Relaxed structures from a DFT study of the aqueous equilibrium [WO(O2)2(OH)(H2O)]⁻ + H2O2 ⇌ [WO(HO2)(O2)2(H2O)]⁻ + H2O; ligand, in any protonation state: peroxide

They can include metastable forms and fragments. Learned potentials proposed many of the starting structures.

A dissolved species (3 H, 8 O and 1 W atoms, charge -1, singlet), relaxed in B3LYP-D4 in a continuum of water:
12
pbc="F F F"
W 0.418 -0.331 -0.92
O -1.26 0.615 -1.331
O -0.063 1.364 -1.766
O 1.919 -0.746 0.288
O 2.216 0.375 -0.622
O -0.448 0.459 2.25
O 0.08 1.224 1.15
O -0.621 -1.417 0.372
O 0.608 -1.408 -2.243
H -0.654 -0.395 1.781
H -1.543 -1.568 0.107
H -0.654 1.829 0.934

A dissolved species (1 H, 7 O and 1 W atoms, charge -1, singlet), relaxed in B3LYP-D4 in a continuum of water:
9
pbc="F F F"
W 0.491 -0.135 0.434
O -0.998 -1.363 0.131
O -0.288 -1.651 1.397
O 1.088 0.568 2.152
O 0.888 1.642 1.163
O -0.378 1.049 -0.913
O -0.857 0.329 -2.068
O 1.873 -0.735 -0.388
H -1.819 0.297 -1.909

A dissolved species (3 H, 8 O and 1 W atoms, charge -1, singlet), relaxed in B3LYP-D4 in a continuum of water:
12
pbc="F F F"
W 0.154 0.918 0.095
O -0.215 0.833 2.019
O -1.278 0.179 1.226
O -1.987 -0.168 -1.507
O -0.544 -0.155 -1.448
O 2.05 1.254 0.433
O 1.828 0.754 -0.935
O -0.449 2.472 -0.331
O 0.984 -1.333 0.688
H 0.261 -1.916 0.971
H -2.202 -1.049 -1.148
H 1.398 -1.789 -0.062

A dissolved species (3 H, 8 O and 1 W atoms, charge -1, singlet), relaxed in B3LYP-D4 in a continuum of water:
12
pbc="F F F"
W 0.043 -0.361 -1.006
O -1.673 0.502 -1.423
O -0.518 1.282 -1.912
O 1.54 -0.621 0.269
O 1.808 0.448 -0.714
O 0.567 1.142 2.05
O -0.412 1.285 1.005
O -1.053 -1.459 0.19
O 0.352 -1.459 -2.29
H 1.116 0.405 1.676
H -0.552 -2.08 0.743
H -1.218 0.915 1.413

A dissolved species (3 H, 8 O and 1 W atoms, charge -1, singlet), relaxed in B3LYP-D4 in a continuum of water:
12
pbc="F F F"
W 0.086 -0.157 0.306
O 0.726 -1.333 -1.151
O 1.22 -1.774 0.132
O -1.601 -1.171 0.307
O -1.767 0.192 0.86
O 0.446 1.76 0.581
O 1.539 1.087 -0.154
O -0.821 0.663 -1.614
O 0.535 -0.417 2.154
H -1.273 1.512 -1.471
H -0.172 0.826 -2.32
H 1.083 -1.188 2.37

A dissolved species (1 H, 7 O and 1 W atoms, charge -1, singlet), relaxed in B3LYP-D4 in a continuum of water:
9
pbc="F F F"
W 0.034 -0.096 0.217
O 0.283 0.815 1.891
O 1.054 1.507 0.832
O 1.694 -0.971 -0.14
O 1.217 -0.311 -1.379
O -0.926 -1.789 -0.215
O -1.062 -1.339 1.19
O -1.199 0.955 -0.734
H -1.096 1.228 -1.662

A dissolved species (3 H, 8 O and 1 W atoms, charge -1, singlet), relaxed in B3LYP-D4 in a continuum of water:
12
pbc="F F F"
W -0.258 -0.122 -0.288
O 1.297 -1.325 -0.377
O 0.534 -1.494 0.88
O -1.442 1.397 0.12
O -1.35 0.437 1.244
O 0.609 0.993 -1.676
O -0.383 0.115 -2.252
O 1.207 1.187 0.83
O -1.623 -1.397 -0.778
H -1.949 -1.886 -0.004
H 2.126 1.107 0.519
H 1.232 0.988 1.782

A dissolved species (5 H, 9 O and 1 W atoms, charge -1, singlet), relaxed in B3LYP-D4 in a continuum of water:
15
pbc="F F F"
W 0.183 -0.65 0.6
O 0.84 0.687 1.969
O -0.109 1.52 2.667
O -0.908 -1.32 -1.016
O -0.395 -0.992 -2.328
O 1.562 -1.731 -0.3
O 2.106 -1.029 0.846
O 1.079 0.84 -1.017
O -0.574 -1.809 1.624
O -1.23 0.743 0.554
H -0.86 1.543 2.021
H -1.159 -0.544 -2.733
H 0.742 0.45 -1.853
H 0.67 1.72 -0.96
H -1.946 0.571 -0.074

A dissolved species (3 H, 8 O and 1 W atoms, charge -1, singlet), relaxed in B3LYP-D4 in a continuum of water:
12
pbc="F F F"
W -0.599 -0.055 0.396
O 0.881 -0.402 -1.015
O 2.187 0.17 -0.795
O -0.104 -1.7 1.427
O -1.248 -0.945 1.976
O -1.224 1.604 -0.538
O -1.991 1.243 0.67
O -1.487 -1.126 -0.902
O 0.791 0.912 1.225
H 2.229 0.869 -1.473
H -1.088 -1.482 -1.712
H 1.651 0.913 0.741

A dissolved species (5 H, 9 O and 1 W atoms, charge -1, singlet), relaxed in B3LYP-D4 in a continuum of water:
15
pbc="F F F"
W -0.296 -0.023 0.415
O -0.565 -0.772 2.22
O -1.827 -0.383 1.621
O -1.867 0.48 -0.713
O -1.704 0.831 -2.09
O 1.556 -0.602 0.977
O 2.655 -0.376 0.083
O 0.634 0.76 -1.091
O -0.148 1.745 1.243
O -0.419 -1.806 -0.368
H -0.725 0.957 -2.161
H 2.83 -1.269 -0.27
H 1.599 0.583 -1.084
H -0.524 1.883 2.126
H -1.198 -2.008 -0.908

A dissolved species (3 H, 8 O and 1 W atoms, charge -1, singlet), relaxed in B3LYP-D4 in a continuum of water:
12
pbc="F F F"
W 0.171 -0.513 -0.165
O -0.856 -1.2 1.395
O 0.17 -2.128 0.884
O 1.264 0.152 -1.694
O 1.682 -1.163 -1.18
O 1.405 0.4 1.064
O 1.189 1.715 1.553
O -1.176 -1.138 -1.365
O -0.753 1.238 -0.09
H 0.357 1.961 1.065
H -1.819 -0.549 -1.787
H -1.634 1.226 0.32

A dissolved species (5 H, 9 O and 1 W atoms, charge -1, singlet), relaxed in B3LYP-D4 in a continuum of water:
15
pbc="F F F"
W -0.385 -0.158 0.482
O -0.787 -1.204 2.089
O -2.008 -0.728 1.465
O -1.864 0.58 -0.643
O -1.597 1.167 -1.919
O 1.417 -0.848 1.083
O 2.578 -0.514 0.31
O 0.661 0.874 -0.8
O -0.305 1.42 1.633
O -0.392 -1.715 -0.688
H -0.612 1.274 -1.897
H 2.755 -1.341 -0.176
H 1.618 0.666 -0.763
H -0.05 2.27 1.244
H -1.029 -1.742 -1.419

A dissolved species (1 H, 7 O and 1 W atoms, charge -1, singlet), relaxed in B3LYP-D4 in a continuum of water:
9
pbc="F F F"
W -0.19 -0.213 -0.552
O -0.034 1.115 -1.982
O 0.466 1.622 -0.685
O -1.793 -1.228 -0.058
O -1.71 -0.974 -1.507
O -0.256 0.086 1.419
O 0.889 0.802 1.928
O 1.133 -1.289 -0.74
H 1.494 0.079 2.178

A dissolved species (1 H, 7 O and 1 W atoms, charge -1, singlet), relaxed in B3LYP-D4 in a continuum of water:
9
pbc="F F F"
W -0.466 0.346 0.405
O -0.15 2.276 0.289
O 1.072 1.524 0.638
O -1.279 -0.743 -0.995
O -1.894 0.597 -0.912
O 0.878 -1.132 0.52
O 1.731 -1.111 -0.646
O -1.222 0.041 1.912
H 1.33 -1.798 -1.211

A dissolved species (3 H, 8 O and 1 W atoms, charge -1, singlet), relaxed in B3LYP-D4 in a continuum of water:
12
pbc="F F F"
W 0.138 0.915 0.108
O -0.232 0.815 2.031
O -1.283 0.148 1.233
O -1.99 -0.17 -1.51
O -0.548 -0.152 -1.445
O 2.03 1.266 0.452
O 1.815 0.781 -0.923
O -0.483 2.466 -0.305
O 0.989 -1.331 0.683
H 0.267 -1.955 0.862
H -2.204 -1.049 -1.146
H 1.499 -1.734 -0.038

A dissolved species with 12 outer waters (27 H, 20 O and 1 W atoms, charge -1, singlet), relaxed in B3LYP-D4 in a continuum of water:
48
pbc="F F F"
W 1.047 1.307 -0.047
O 0.851 1.393 1.906
O -0.441 1.141 1.246
O -1.504 0.534 -1.319
O -0.084 0.542 -1.524
O 2.987 1.082 0.104
O 2.501 0.663 -1.218
O 0.938 2.97 -0.464
O 1.058 -1.042 0.476
H 1.329 -1.226 1.41
H -1.65 -0.382 -0.931
H 1.582 -1.641 -0.117
O -2.755 2.849 -0.248
H -2.25 2.046 -0.487
H -3.047 3.213 -1.115
O 2.187 -2.721 -1.325
H 1.824 -3.612 -1.206
H 1.688 -2.332 -2.091
O -0.593 -2.135 4.226
H -1.201 -1.698 3.575
H -0.684 -3.085 4.059
O 4.782 -2.638 -0.195
H 4.598 -2.031 0.558
H 3.934 -2.665 -0.683
O 0.729 -1.445 -3.226
H 0.387 -0.724 -2.645
H -0.056 -1.95 -3.487
O 4.185 -0.787 1.818
H 3.779 -0.143 1.199
H 3.436 -1.05 2.388
O -1.486 -1.836 -0.144
H -0.54 -1.686 0.104
H -1.498 -2.634 -0.694
O -2.114 -0.792 2.39
H -2.145 -1.356 1.592
H -1.514 -0.069 2.104
O 1.665 -1.043 3.12
H 1.374 -0.118 2.981
H 0.908 -1.487 3.578
O -1.38 4.568 1.397
H -1.869 3.953 0.796
H -2.056 4.911 1.998
O -2.48 1.31 -3.794
H -2.168 0.924 -2.944
H -3.138 0.683 -4.13
O -3.482 3.685 -2.812
H -4.443 3.711 -2.934
H -3.192 2.843 -3.242

A dissolved species with 12 outer waters (27 H, 20 O and 1 W atoms, charge -1, singlet), relaxed in B3LYP-D4 in a continuum of water:
48
pbc="F F F"
W -0.15 0.467 1.039
O 0.054 0.069 2.936
O -1.031 -0.727 2.331
O -2.164 -1.299 -0.154
O -0.996 -0.527 -0.469
O 1.61 1.321 0.986
O 1.137 1.029 -0.374
O -1.196 1.845 1.089
O 1.209 -1.512 0.902
H 0.614 -2.255 0.639
H -1.764 -2.198 0.01
H 1.882 -1.45 0.18
O -2.605 2.45 -1.378
H -3.054 1.605 -1.626
H -2.245 2.279 -0.487
O -0.686 -3.457 0.446
H -0.721 -3.662 1.416
H -0.591 -4.3 -0.021
O 2.919 -0.952 -1.161
H 2.352 -0.151 -1.171
H 2.73 -1.416 -1.99
O -0.07 2.477 -2.519
H 0.455 2.254 -1.727
H -0.997 2.514 -2.178
O 1.988 4.158 2.679
H 1.305 4.271 1.978
H 1.954 4.981 3.188
O 2.116 -2.75 3.226
H 1.933 -2.253 2.396
H 2.754 -3.434 2.971
O -2.557 -0.509 -4.447
H -1.655 -0.462 -4.032
H -2.65 -1.425 -4.747
O -3.816 0.036 -2.034
H -3.443 -0.194 -2.918
H -3.344 -0.552 -1.411
O -0.619 -3.4 3.16
H -0.873 -2.467 3.004
H 0.355 -3.337 3.286
O -0.187 -0.253 -3.127
H -0.091 0.726 -3.061
H -0.458 -0.497 -2.216
O 0.079 4.349 0.653
H -0.564 5.062 0.782
H -0.434 3.525 0.776
O 4.136 0.033 1.335
H 3.271 0.488 1.314
H 4.11 -0.503 0.525

A dissolved species with 12 outer waters (27 H, 20 O and 1 W atoms, charge -1, singlet), relaxed in B3LYP-D4 in a continuum of water:
48
pbc="F F F"
W -0.292 0.423 -2.27
O -2.101 1.215 -2.226
O -1.043 2.215 -2.441
O 1.476 -0.148 -1.538
O 1.475 1.244 -1.998
O -0.803 0.027 0.969
O -0.402 1.095 0.091
O -1.031 -1.161 -1.368
O -0.188 -0.116 -3.896
H -1.017 -0.671 0.289
H -2.009 -1.335 -1.487
H -1.079 1.839 0.278
O 0.092 4.761 0.957
H 0.832 4.201 0.599
H 0.345 4.959 1.871
O 1.992 -0.59 1.123
H 1.069 -0.527 1.436
H 1.895 -0.347 0.172
O -3.194 0.945 2.142
H -2.349 0.523 1.875
H -3.555 0.387 2.848
O 0.05 -3.642 -0.965
H -0.321 -2.739 -1.126
H -0.611 -4.085 -0.411
O 2.113 3.234 -0.051
H 1.818 2.543 -0.68
H 2.509 2.731 0.7
O 2.453 -3.228 0.282
H 2.328 -2.345 0.698
H 1.572 -3.43 -0.121
O 3.181 1.729 2.02
H 2.783 1.962 2.872
H 2.77 0.863 1.776
O 3.362 -2.154 -2.2
H 3.164 -2.614 -1.356
H 2.759 -1.386 -2.169
O 3.352 -5.137 2.036
H 2.688 -5.219 2.736
H 2.993 -4.444 1.429
O -1.981 3.065 0.595
H -1.3 3.743 0.844
H -2.451 2.817 1.409
O -3.659 -1.642 -1.442
H -4.047 -1.691 -2.329
H -3.975 -0.778 -1.068
O -4.235 0.838 -0.453
H -3.47 1.203 -0.943
H -3.96 0.869 0.491

A dissolved species with 12 outer waters (27 H, 20 O and 1 W atoms, charge -1, singlet), relaxed in B3LYP-D4 in a continuum of water:
48
pbc="F F F"
W 0.363 -0.82 -1.596
O -0.395 0.992 -1.47
O 1.073 1.005 -1.621
O 1.133 -2.495 -0.896
O 2.167 -1.497 -1.221
O -0.394 -1.29 1.531
O 0.509 -0.426 0.821
O -1.328 -1.516 -0.898
O 0.201 -1.16 -3.288
H -0.971 -1.594 0.773
H -2.095 -0.883 -0.951
H 0.247 0.504 1.157
O -2.28 -0.044 3.254
H -2.943 -0.733 3.415
H -1.591 -0.48 2.709
O 1.835 -3.315 -4.268
H 2.312 -3.602 -3.475
H 1.274 -2.58 -3.953
O -3.137 1.709 -3.215
H -3.976 1.851 -3.677
H -2.559 1.233 -3.864
O 1.532 0.961 3.877
H 1.575 -0.008 3.732
H 0.844 1.276 3.254
O -2.773 1.873 1.297
H -2.977 1.355 0.485
H -2.765 1.202 2.017
O -3.343 0.28 -0.943
H -3.314 0.795 -1.796
H -4.231 -0.105 -0.9
O 1.776 -1.789 3.201
H 1.834 -2.529 3.824
H 0.944 -1.922 2.703
O 3.574 1.511 2.004
H 3.664 0.599 1.639
H 2.926 1.396 2.736
O 1.964 2.919 0.25
H 2.597 2.44 0.84
H 1.746 2.268 -0.448
O -1.449 0.411 -4.937
H -1.904 -0.188 -5.55
H -0.872 -0.172 -4.399
O -0.085 1.896 1.75
H 0.509 2.467 1.206
H -1.025 2.061 1.489
O 3.647 -1.153 1.173
H 3.124 -1.238 0.348
H 3.041 -1.464 1.88
